Relaxed surfaces of Zn4O4Ga7N7FH (Pm)

Miller indices refer to the conventional cell with roughly a = 32.5 Å, b = 3.2 Å, c = 5.2 Å, beta = 90.0°. A slab's termination, or an adsorbate's site, needn't be the most stable one. Unless it was free, the lattice is the bulk crystal's, which may come from another functional.

A (100) slab (2 F, 14 Ga, 2 H, 14 N, 8 O and 8 Zn atoms), relaxed in r2SCAN+rVV10 with the first 36 atoms held:
48
Lattice="3.1824 0 0 0 5.1613 0 0 0 45.7904" pbc="T T F"
Ga 1.591 2.541 11.345
N 1.591 4.487 11.343
N 0 1.904 12.242
Ga 0 5.12 12.249
Ga 0 2.538 14.069
N 0 4.484 14.08
N 1.591 1.905 14.963
Ga 1.591 5.124 14.977
Ga 1.591 2.537 16.799
N 1.591 4.483 16.82
Ga 0 0 17.667
N 0 1.905 17.668
Zn 0 2.57 19.509
O 0 4.592 19.493
Zn 1.591 0.057 20.49
O 1.591 2.021 20.54
O 1.591 4.609 22.341
Zn 1.591 2.639 22.383
Zn 0 0.063 23.311
O 0 2.029 23.352
Zn 0 2.644 25.207
O 0 4.61 25.167
Zn 1.591 0.059 26.135
O 1.591 2.029 26.178
Zn 1.591 2.64 28.029
O 1.591 4.604 27.979
O 0 2.014 29.026
Zn 0 5.153 29.009
N 0 4.489 30.85
Ga 0 2.584 30.852
N 1.591 1.906 31.699
Ga 1.591 5.121 31.718
Ga 1.591 2.546 33.543
N 1.591 4.489 33.555
N 0 1.909 34.444
Ga 0 5.123 34.447
F 0 1.744 7.004
H 0 4.839 7.673
Ga 0 2.51 8.598
N 0 4.448 8.622
N 1.591 1.902 9.521
Ga 1.591 5.134 9.502
Ga 0 2.558 36.287
N 0 4.487 36.272
N 1.591 1.871 37.165
Ga 1.591 5.094 37.194
H 1.591 2.262 38.114
F 1.591 4.333 38.789

A (100) slab (4 F, 28 Ga, 4 H, 28 N, 16 O and 16 Zn atoms), relaxed in r2SCAN+rVV10 with the first 52 atoms held:
96
Lattice="3.1824 0 0 0 5.1613 0 0 0 78.3233" pbc="T T F"
O 1.591 4.609 22.341
Zn 1.591 2.639 22.383
Zn 0 0.063 23.311
O 0 2.029 23.352
Zn 0 2.644 25.207
O 0 4.61 25.167
Zn 1.591 0.059 26.135
O 1.591 2.029 26.178
Zn 1.591 2.64 28.029
O 1.591 4.604 27.979
O 0 2.014 29.026
Zn 0 5.153 29.009
N 0 4.489 30.85
Ga 0 2.584 30.852
N 1.591 1.906 31.699
Ga 1.591 5.121 31.718
Ga 1.591 2.546 33.543
N 1.591 4.489 33.555
N 0 1.909 34.444
Ga 0 5.123 34.447
Ga 0 2.557 36.279
N 0 4.484 36.277
N 1.591 1.877 37.111
Ga 1.591 5.117 37.161
H 1.591 2.175 38.088
F 1.591 4.447 38.82
F 0 1.861 39.503
H 0 4.741 40.232
Ga 0 2.524 41.165
N 0 4.445 41.21
N 1.591 1.89 42.049
Ga 1.591 5.123 42.042
Ga 1.591 2.531 43.878
N 1.591 4.477 43.875
N 0 1.894 44.775
Ga 0 5.11 44.782
Ga 0 2.528 46.602
N 0 4.474 46.613
N 1.591 1.895 47.496
Ga 1.591 5.114 47.51
Ga 1.591 2.527 49.332
N 1.591 4.473 49.353
N 0 1.896 50.201
Ga 0 5.151 50.2
Zn 0 2.56 52.042
O 0 4.582 52.026
Zn 1.591 0.047 53.023
O 1.591 2.011 53.073
Zn 1.591 2.629 54.916
O 1.591 4.599 54.874
Zn 0 0.053 55.844
O 0 2.019 55.885
F 0 1.757 6.933
H 0 4.839 7.592
Ga 0 2.518 8.529
N 0 4.456 8.544
Ga 1.591 5.14 9.422
N 1.591 1.908 9.452
Ga 1.591 2.543 11.277
N 1.591 4.492 11.258
N 0 1.911 12.189
Ga 0 5.126 12.182
Ga 0 2.542 14.022
N 0 4.491 14.023
N 1.591 1.912 14.929
Ga 1.591 5.129 14.935
Ga 1.591 2.541 16.774
N 1.591 4.489 16.787
Ga 0 0.003 17.649
N 0 1.912 17.654
Zn 0 2.569 19.499
O 0 4.592 19.481
Zn 1.591 0.056 20.487
O 1.591 2.023 20.536
Zn 0 2.631 57.744
O 0 4.599 57.701
Zn 1.591 0.045 58.676
O 1.591 2.017 58.721
O 1.591 4.592 60.522
Zn 1.591 2.625 60.575
O 0 1.999 61.582
Zn 0 5.137 61.559
Ga 0 2.571 63.414
N 0 4.48 63.403
N 1.591 1.896 64.277
Ga 1.591 5.109 64.284
Ga 1.591 2.535 66.129
N 1.591 4.48 66.127
N 0 1.898 67.048
Ga 0 5.109 67.034
Ga 0 2.547 68.887
N 0 4.475 68.861
N 1.591 1.861 69.764
Ga 1.591 5.084 69.783
H 1.591 2.246 70.715
F 1.591 4.324 71.38
